Relaxed crystal structures

Ti3SnO8 (Immm), relaxed in r2SCAN:
{"group": "Immm", "cell": {"a": 6.032, "b": 6.565, "c": 6.568}, "sites": [["Ti", "2a", 0, 0, 0], ["Ti", "4f", 0.2513, 0.5, 0], ["Sn", "2b", 0, 0.5, 0.5], ["O", "4i", 0, 0, 0.3072], ["O", "4j", 0.5, 0, 0.3105], ["O", "8n", 0.2384, 0.1997, 0]]}
